Relaxed structures: Pm-3m Ti3InN(110) on C2/m TaAs2(20-1)

5 cells of Ti3InN(110) on 5 of TaAs2(20-1), with [1-1-1] along [112]; the film is strained by −1.6% and −4.7% in the plane and +3.8% along its normal. The learned potential PET-MAD placed the film on the substrate, for up to three pairs of terminations. DFT then relaxed up to 6 Å on each side of the interface, with the rest of the substrate held and the rest of the film rigid, and the same atoms of each slab alone.

The interface (60 As, 20 In, 20 N, 30 Ta and 60 Ti atoms), relaxed in r2SCAN+rVV10:
190
Lattice="1.7031 6.8015 0 -15.3275 6.8015 0 0 0 38.4" pbc="T T F"
As -13.624 6.137 6.832
As -10.217 6.137 6.832
As -6.811 6.137 6.832
As -3.405 6.137 6.832
As 0.001 6.137 6.832
As -3.405 2.377 7.036
As 0.001 2.377 7.036
As -11.92 9.179 7.036
As -8.514 9.179 7.036
As -5.108 9.179 7.036
Ta -8.518 4.26 7.718
Ta -5.112 4.26 7.718
Ta -1.706 4.26 7.718
Ta -13.627 11.062 7.718
Ta -10.221 11.062 7.718
Ta 0 0.27 8.75
Ta -11.922 7.072 8.75
Ta -8.516 7.072 8.75
Ta -5.11 7.071 8.75
Ta -1.704 7.072 8.75
As -1.705 2.209 9.353
As -13.627 9.011 9.353
As -10.22 9.011 9.353
As -6.814 9.011 9.353
As -3.408 9.011 9.353
As -10.217 5.11 9.615
As -6.811 5.11 9.615
As -3.405 5.11 9.615
As 0.001 5.11 9.615
As -11.921 11.911 9.615
As 0 0.003 11.476
As -11.921 6.805 11.476
As -8.515 6.805 11.476
As -5.109 6.805 11.476
As -1.703 6.805 11.476
As -5.109 2.894 11.696
As -1.703 2.894 11.696
As -13.624 9.696 11.696
As -10.218 9.696 11.696
As -6.812 9.696 11.696
Ta -10.218 4.845 12.296
Ta -6.812 4.845 12.296
Ta -3.406 4.845 12.296
Ta 0 4.845 12.296
Ta -11.921 11.646 12.296
Ta -1.703 0.843 13.399
Ta -13.624 7.644 13.399
Ta -10.218 7.644 13.399
Ta -6.812 7.644 13.399
Ta -3.406 7.644 13.399
As -3.406 2.794 13.999
As 0 2.794 13.999
As -11.921 9.595 13.999
As -8.515 9.595 13.999
As -5.109 9.595 13.999
As -11.93 5.683 14.22
As -8.519 5.696 14.186
As -5.102 5.711 14.216
As -1.699 5.693 14.215
As -13.624 12.493 14.226
As -13.632 7.338 16.136
As -10.25 7.319 16.058
As -6.814 7.338 16.079
As -3.385 7.408 16.083
As 0.02 7.361 16.09
As 0.004 3.446 16.341
As -11.92 10.226 16.345
As -6.799 3.5 16.381
As -3.431 3.486 16.362
As -8.516 10.221 16.397
Ta -8.574 5.364 16.826
Ta -11.924 5.38 16.948
Ta -1.721 5.434 16.914
Ta -5.072 5.451 16.921
Ta -13.611 12.164 16.956
Ta 0.004 1.418 18.041
Ta -8.536 8.081 17.962
Ta -11.886 8.155 18.021
Ta -1.655 8.233 18.014
Ta -5.166 8.252 17.951
As -1.634 3.422 18.713
As 0 6.203 18.747
As -10.193 10.147 18.723
As -6.912 5.914 18.769
As -10.136 6.219 18.807
As -3.493 6.449 18.814
As -13.489 9.98 18.863
As -13.723 6.245 18.957
As -4.9 3.09 19.547
As -6.944 8.925 19.779
Ti 0.252 4.063 20.545
Ti -11.84 5.539 20.551
Ti -7.16 3.924 20.688
Ti -13.311 8.081 20.716
Ti -8.404 6.713 20.759
Ti -4.627 7.998 20.768
Ti -2.59 2.628 20.856
Ti -3.501 5.051 20.872
Ti -9.307 9.278 20.858
Ti 0.004 6.819 21.074
Ti -12.781 12.702 22.019
N 0.631 5.27 22.238
N -12.619 6.657 22.156
In -11.73 10.024 22.156
Ti -4.985 3.213 22.334
In -9.697 4.624 22.297
In -5.943 5.95 22.327
N -5.137 9.376 22.331
In -0.196 1.924 22.379
Ti -10.777 7.343 22.436
In -2.318 7.261 22.405
N -8.877 7.94 22.381
Ti -6.978 8.663 22.369
N -3.08 3.842 22.474
Ti -1.26 4.619 22.604
Ti -13.996 10.721 23.734
Ti -13.208 7.91 23.81
Ti -10.515 12.012 23.752
Ti -2.636 2.445 23.924
Ti -7.328 3.933 23.859
Ti -3.684 5.221 23.947
Ti -8.297 6.638 23.897
Ti 0.302 6.61 23.889
Ti -4.633 8.005 23.874
Ti -9.303 9.372 23.878
N -13.618 9.357 25.348
N -2.027 1.149 25.418
Ti -0.156 1.889 25.389
In -4.966 3.201 25.428
Ti -9.736 4.61 25.364
In -1.178 4.572 25.421
N -7.852 5.258 25.412
Ti -5.978 5.948 25.425
N -4.109 6.645 25.42
In -10.763 7.294 25.365
Ti -2.213 7.256 25.412
In -6.987 8.682 25.42
Ti -11.745 9.995 25.355
N -9.904 10.734 25.371
In -12.761 12.728 25.407
Ti -2.567 2.551 26.934
Ti -7.329 3.899 26.93
Ti -3.582 5.26 26.93
Ti -8.357 6.632 26.934
Ti 0.165 6.62 26.93
Ti -13.119 7.98 26.93
Ti -4.611 7.992 26.934
Ti -9.373 9.34 26.93
Ti -14.148 10.713 26.934
Ti -10.401 12.073 26.934
In -0.178 1.867 28.453
Ti -4.956 3.221 28.453
N -3.083 3.906 28.459
In -9.716 4.588 28.453
Ti -1.209 4.581 28.453
N 0.664 5.266 28.459
In -5.969 5.948 28.453
N -12.62 6.627 28.459
Ti -10.746 7.302 28.453
In -2.222 7.308 28.453
N -8.873 7.987 28.459
Ti -6.999 8.662 28.453
N -5.127 9.347 28.459
In -11.759 10.029 28.453
Ti -12.79 12.743 28.453
Ti -2.586 2.597 30.032
Ti -7.314 3.858 30.036
Ti -3.567 5.219 30.036
Ti 0.179 6.579 30.036
Ti -8.377 6.678 30.032
Ti -13.104 7.939 30.036
Ti -4.63 8.038 30.032
Ti -9.358 9.3 30.036
Ti -14.167 10.758 30.032
Ti -10.421 12.119 30.032
N -2.05 1.19 31.326
N -7.841 5.271 31.326
N -4.094 6.631 31.326
N -13.631 9.352 31.326
N -9.884 10.712 31.326
In -4.953 3.228 31.473
In -1.206 4.588 31.473
In -10.743 7.309 31.473
In -6.996 8.669 31.473
In -12.787 12.75 31.473
Ti -0.176 1.865 31.645
Ti -9.713 4.585 31.645
Ti -5.966 5.945 31.645
Ti -2.22 7.306 31.645
Ti -11.757 10.026 31.645

The strained slab of Pm-3m Ti3InN(110) alone (20 In, 20 N and 60 Ti atoms), relaxed in r2SCAN+rVV10:
100
Lattice="1.7031 6.8015 0 -15.3275 6.8015 0 0 0 24" pbc="T T F"
Ti -2.611 2.705 6.576
Ti -7.269 3.709 6.575
Ti -3.522 5.069 6.575
Ti -12.148 5.425 6.576
Ti 0.225 6.43 6.575
Ti -8.401 6.786 6.576
Ti -13.059 7.79 6.575
Ti -4.654 8.146 6.576
Ti -9.312 9.15 6.575
Ti -14.192 10.867 6.576
In -0.171 1.847 7.909
In -9.708 4.567 7.909
In -5.962 5.928 7.909
In -2.215 7.288 7.909
In -11.752 10.008 7.909
N -3.067 3.888 8.141
N 0.68 5.248 8.141
N -12.604 6.608 8.141
N -8.857 7.968 8.141
N -5.11 9.329 8.141
Ti -4.94 3.207 8.175
Ti -1.193 4.567 8.175
Ti -10.73 7.288 8.175
Ti -6.984 8.648 8.175
Ti -12.774 12.729 8.175
Ti -2.551 2.506 9.597
Ti -7.329 3.909 9.597
Ti -3.582 5.269 9.597
Ti -8.341 6.587 9.597
Ti 0.165 6.629 9.597
Ti -4.595 7.947 9.597
Ti -13.119 7.99 9.597
Ti -9.372 9.35 9.597
Ti -14.132 10.668 9.597
Ti -10.385 12.028 9.597
N -2.044 1.167 11.142
Ti -0.17 1.846 11.1
In -4.94 3.206 11.147
Ti -9.707 4.567 11.1
In -1.193 4.566 11.147
N -7.834 5.248 11.142
Ti -5.961 5.927 11.1
N -4.088 6.608 11.142
In -10.73 7.287 11.147
Ti -2.214 7.287 11.1
In -6.983 8.647 11.147
N -13.625 9.329 11.142
Ti -11.751 10.008 11.1
N -9.878 10.689 11.142
In -12.774 12.728 11.147
Ti -2.558 2.531 12.669
Ti -7.32 3.879 12.665
Ti -3.573 5.239 12.665
Ti -8.348 6.612 12.669
Ti 0.174 6.599 12.665
Ti -13.11 7.96 12.665
Ti -4.601 7.972 12.669
Ti -9.363 9.32 12.665
Ti -14.139 10.692 12.669
Ti -10.392 12.053 12.669
In -0.169 1.847 14.188
Ti -4.947 3.2 14.188
N -3.074 3.886 14.195
In -9.707 4.567 14.188
Ti -1.2 4.561 14.188
N 0.673 5.246 14.195
In -5.96 5.928 14.188
N -12.611 6.606 14.195
Ti -10.737 7.281 14.188
In -2.213 7.288 14.188
N -8.864 7.967 14.195
Ti -6.99 8.642 14.188
N -5.118 9.327 14.195
In -11.75 10.008 14.188
Ti -12.781 12.722 14.188
Ti -2.577 2.576 15.767
Ti -7.305 3.838 15.771
Ti -3.558 5.198 15.771
Ti 0.189 6.558 15.771
Ti -8.368 6.657 15.767
Ti -13.095 7.919 15.771
Ti -4.621 8.017 15.767
Ti -9.349 9.279 15.771
Ti -14.158 10.738 15.767
Ti -10.411 12.098 15.767
N -2.041 1.17 17.061
N -7.832 5.251 17.061
N -4.085 6.611 17.061
N -13.622 9.331 17.061
N -9.875 10.692 17.061
In -4.944 3.207 17.208
In -1.197 4.567 17.208
In -10.734 7.288 17.208
In -6.987 8.648 17.208
In -12.778 12.729 17.208
Ti -0.167 1.844 17.38
Ti -9.704 4.565 17.38
Ti -5.957 5.925 17.38
Ti -2.211 7.285 17.38
Ti -11.748 10.006 17.38

The interface (60 As, 20 In, 20 N, 30 Ta and 60 Ti atoms), relaxed in r2SCAN+rVV10:
190
Lattice="1.7031 6.8015 0 -15.3275 6.8015 0 0 0 38.4" pbc="T T F"
As -13.624 6.137 6.559
As -10.217 6.137 6.559
As -6.811 6.137 6.559
As -3.405 6.137 6.559
As 0.001 6.137 6.559
As -3.405 2.377 6.763
As 0.001 2.377 6.763
As -11.92 9.179 6.763
As -8.514 9.179 6.763
As -5.108 9.179 6.763
Ta -8.518 4.26 7.445
Ta -5.112 4.26 7.445
Ta -1.706 4.26 7.445
Ta -13.627 11.062 7.445
Ta -10.221 11.062 7.445
Ta 0 0.27 8.477
Ta -11.922 7.072 8.477
Ta -8.516 7.072 8.477
Ta -5.11 7.071 8.477
Ta -1.704 7.072 8.477
As -1.705 2.209 9.081
As -13.627 9.011 9.081
As -10.22 9.011 9.081
As -6.814 9.011 9.081
As -3.408 9.011 9.081
As -10.217 5.11 9.342
As -6.811 5.11 9.342
As -3.405 5.11 9.342
As 0.001 5.11 9.342
As -11.921 11.911 9.342
As 0 0.003 11.204
As -11.921 6.805 11.204
As -8.515 6.805 11.204
As -5.109 6.805 11.204
As -1.703 6.805 11.204
As -5.109 2.894 11.424
As -1.703 2.894 11.424
As -13.624 9.696 11.424
As -10.218 9.696 11.424
As -6.812 9.696 11.424
Ta -10.218 4.845 12.024
Ta -6.812 4.845 12.024
Ta -3.406 4.845 12.024
Ta 0 4.845 12.024
Ta -11.921 11.646 12.024
Ta -1.703 0.843 13.126
Ta -13.624 7.644 13.126
Ta -10.218 7.644 13.126
Ta -6.812 7.644 13.126
Ta -3.406 7.644 13.126
As -3.406 2.794 13.726
As 0 2.794 13.726
As -11.921 9.595 13.726
As -8.515 9.595 13.726
As -5.109 9.595 13.726
As -5.116 5.696 13.942
As -1.712 5.688 13.93
As -11.912 5.696 13.96
As -8.513 5.694 13.959
As -13.623 12.496 13.961
As -13.595 7.275 15.805
As 0.025 7.287 15.784
As -10.22 7.359 15.836
As -6.817 7.371 15.833
As -3.411 7.363 15.794
As -3.426 3.485 16.048
As -6.809 3.456 16.097
As -0.003 3.479 16.064
As -11.925 10.286 16.088
As -8.506 10.272 16.056
Ta -1.676 5.403 16.621
Ta -11.877 5.394 16.733
Ta -8.524 5.408 16.697
Ta -5.144 5.427 16.654
Ta -13.615 12.158 16.757
Ta 0.003 1.359 17.582
Ta -1.663 8.203 17.634
Ta -11.988 8.217 17.692
Ta -8.498 8.276 17.747
Ta -5.062 8.195 17.767
As -1.741 3.376 18.379
As -3.344 6.182 18.449
As -6.929 6.384 18.583
As -10.267 6.512 18.64
As -10.206 9.986 18.634
As -6.633 10.116 18.573
As -4.992 3.112 18.723
As -13.617 6.254 18.656
As 0.041 6.482 18.812
As -13.86 9.818 18.771
Ti -5.227 5.359 19.924
Ti -8.364 11.225 19.914
Ti -0.726 1.984 20.168
Ti -12.041 10.529 20.226
Ti -2.651 7.63 20.334
Ti -13.352 7.944 20.68
Ti -7.664 3.978 21.19
In -8.695 6.826 21.306
Ti -9.767 9.482 21.403
N 0.146 0.8 21.545
Ti -0.08 6.765 21.47
In -5.11 8.057 21.47
N -11.777 8.961 21.502
In 0.829 4.121 21.596
N -1.99 6.245 21.646
N -7.878 10.233 21.612
In -2.915 2.817 21.676
N -5.837 4.755 21.678
In -12.254 5.483 21.65
Ti -3.811 5.521 21.918
Ti -12.973 12.969 22.929
Ti -5.406 3.3 23.037
Ti -1.442 4.797 23.04
Ti -11.145 7.578 22.953
Ti -7.36 8.82 22.971
Ti -0.454 2.067 23.11
Ti -9.897 4.882 23.057
Ti -6.496 6.08 23.066
Ti -12.136 10.245 23.099
Ti -2.494 7.532 23.23
In -9.718 9.597 24.542
Ti -2.917 2.799 24.64
N -1.021 3.45 24.615
In -7.694 4.083 24.637
Ti 0.86 4.137 24.631
Ti -12.428 5.532 24.621
N -10.573 6.213 24.552
In -0.122 6.854 24.598
N -6.854 7.511 24.571
Ti -4.977 8.146 24.592
In -13.456 8.214 24.637
N -3.11 8.908 24.641
N -12.605 11.65 24.583
In -3.952 5.47 24.68
Ti -8.728 6.889 24.671
Ti -0.528 2.1 26.144
Ti -5.296 3.46 26.144
Ti -10.065 4.821 26.144
Ti -1.55 4.821 26.144
Ti -6.318 6.181 26.144
Ti -11.087 7.541 26.144
Ti -2.571 7.541 26.144
Ti -7.34 8.902 26.144
Ti -12.109 10.262 26.144
Ti -13.13 12.982 26.144
In -2.903 2.758 27.647
In 0.843 4.118 27.647
In -8.694 6.839 27.647
In -4.947 8.199 27.647
In -10.738 12.28 27.647
N -0.024 0.754 27.657
Ti -7.679 4.128 27.655
N -5.814 4.835 27.657
Ti -3.932 5.488 27.655
N -2.067 6.195 27.657
Ti -0.185 6.848 27.655
Ti -13.469 8.209 27.655
N -11.605 8.916 27.657
Ti -9.722 9.569 27.655
N -7.858 10.276 27.657
Ti -5.287 3.438 29.135
Ti -1.54 4.798 29.135
Ti -11.077 7.518 29.135
Ti -7.33 8.879 29.135
Ti -13.121 12.96 29.135
Ti -0.509 2.048 29.262
Ti -10.046 4.768 29.262
Ti -6.299 6.128 29.262
Ti -2.552 7.489 29.262
Ti -12.09 10.209 29.262
Ti -2.882 2.68 30.674
N -1.02 3.393 30.698
Ti 0.865 4.04 30.674
In -7.662 4.092 30.709
In -3.915 5.452 30.709
N -10.557 6.114 30.698
Ti -8.673 6.761 30.674
In -0.168 6.812 30.709
N -6.81 7.474 30.698
Ti -4.926 8.121 30.674
In -13.452 8.173 30.709
N -3.064 8.835 30.698
In -9.705 9.533 30.709
N -12.601 11.555 30.698
Ti -10.716 12.202 30.674
Ti -5.276 3.374 31.931
Ti -1.529 4.734 31.931
Ti -11.066 7.455 31.931
Ti -7.319 8.815 31.931
Ti -13.11 12.896 31.931

The strained slab of Pm-3m Ti3InN(110) alone (20 In, 20 N and 60 Ti atoms), relaxed in r2SCAN+rVV10:
100
Lattice="1.7031 6.8015 0 -15.3275 6.8015 0 0 0 25.6" pbc="T T F"
Ti -0.319 1.847 6.982
Ti -9.856 4.568 6.982
Ti -6.11 5.928 6.982
Ti -2.363 7.289 6.982
Ti -11.9 10.009 6.982
In -2.704 2.563 8.178
N -5.599 4.589 8.226
N -1.853 5.949 8.225
In -8.494 6.644 8.178
N -15.137 7.309 8.225
In -4.748 8.004 8.178
N -11.39 8.67 8.225
N -7.643 10.03 8.225
In -14.285 10.725 8.178
In -10.538 12.085 8.178
Ti -7.461 3.869 8.264
Ti -3.714 5.229 8.264
Ti 0.032 6.59 8.264
Ti -13.251 7.95 8.265
Ti -9.505 9.31 8.264
Ti -5.084 3.236 9.667
Ti -1.338 4.596 9.666
Ti -10.875 7.317 9.667
Ti -7.128 8.677 9.667
Ti -12.919 12.758 9.667
Ti -0.326 1.902 9.797
Ti -9.863 4.623 9.797
Ti -6.116 5.983 9.797
Ti -2.369 7.344 9.797
Ti -11.906 10.064 9.797
Ti -2.73 2.63 11.273
N -0.855 3.305 11.271
In -7.492 3.966 11.264
In -3.745 5.327 11.264
N -10.392 6.026 11.271
Ti -8.52 6.711 11.273
In 0.001 6.687 11.264
N -6.645 7.386 11.271
In -13.282 8.047 11.264
Ti -4.774 8.071 11.273
N -2.899 8.747 11.271
In -9.535 9.407 11.264
Ti -14.311 10.792 11.273
N -12.436 11.467 11.271
Ti -10.564 12.152 11.273
Ti -0.349 1.951 12.804
Ti -5.118 3.311 12.804
Ti -9.886 4.671 12.804
Ti -1.371 4.671 12.804
Ti -6.14 6.032 12.804
Ti -10.908 7.392 12.804
Ti -2.393 7.392 12.804
Ti -7.161 8.752 12.804
Ti -11.93 10.113 12.804
Ti -12.952 12.833 12.804
In -2.725 2.609 14.307
Ti -7.5 3.978 14.314
N -5.636 4.686 14.316
Ti -3.753 5.339 14.314
N -1.889 6.046 14.316
In -8.515 6.69 14.307
Ti -0.007 6.699 14.314
N -15.173 7.407 14.316
In -4.769 8.05 14.307
Ti -13.291 8.059 14.314
N -11.426 8.767 14.316
Ti -9.544 9.42 14.314
N -7.679 10.127 14.316
In -14.306 10.771 14.307
In -10.559 12.131 14.307
Ti -5.108 3.288 15.795
Ti -1.361 4.649 15.795
Ti -10.899 7.369 15.795
Ti -7.152 8.729 15.795
Ti -12.942 12.81 15.795
Ti -0.33 1.898 15.922
Ti -9.867 4.619 15.922
Ti -6.121 5.979 15.922
Ti -2.374 7.339 15.922
Ti -11.911 10.06 15.922
Ti -2.704 2.531 17.334
Ti -8.494 6.612 17.334
Ti -4.747 7.972 17.334
Ti -14.284 10.693 17.334
Ti -10.538 12.053 17.334
N -0.842 3.244 17.358
In -7.483 3.942 17.369
In -3.736 5.303 17.369
N -10.379 5.965 17.358
In 0.01 6.663 17.369
N -6.632 7.325 17.358
In -13.274 8.023 17.369
N -2.885 8.685 17.358
In -9.527 9.384 17.369
N -12.422 11.406 17.358
Ti -5.097 3.225 18.59
Ti -1.351 4.585 18.59
Ti -10.888 7.305 18.59
Ti -7.141 8.666 18.59
Ti -12.931 12.747 18.59
